Relaxed structures: Cmcm SrSn(010) on P63/mmc Ru(10-10)

2 cells of SrSn(010) on 4 of Ru(10-10), with [100] along [1-21-3]; the film is strained by +4.7% and −3.6% in the plane and +0.0% along its normal. The learned potential PET-MAD placed the film on the substrate, for up to three pairs of terminations. DFT then relaxed up to 6 Å on each side of the interface, with the rest of the substrate held and the rest of the film rigid, and the same atoms of each slab alone.

The strained slab of Cmcm SrSn(010) alone (8 Sn and 8 Sr atoms), relaxed in r2SCAN+rVV10:
16
Lattice="2.6992 4.2669 0 -8.0975 4.2669 0 0 0 22.4" pbc="T T F"
Sr -2.119 2.134 6.604
Sr -6.167 4.268 6.604
Sn 1.255 3.201 7.171
Sn -2.794 5.334 7.172
Sn -0.77 4.268 9.108
Sn -4.819 6.401 9.108
Sr -0.094 1.067 9.834
Sr -4.143 3.201 9.834
Sr -0.765 4.267 12.555
Sr -4.814 6.401 12.555
Sn -0.09 1.067 13.273
Sn -4.139 3.201 13.273
Sn -2.113 2.132 15.201
Sn -6.162 4.266 15.201
Sr 1.265 3.2 15.74
Sr -2.784 5.333 15.74
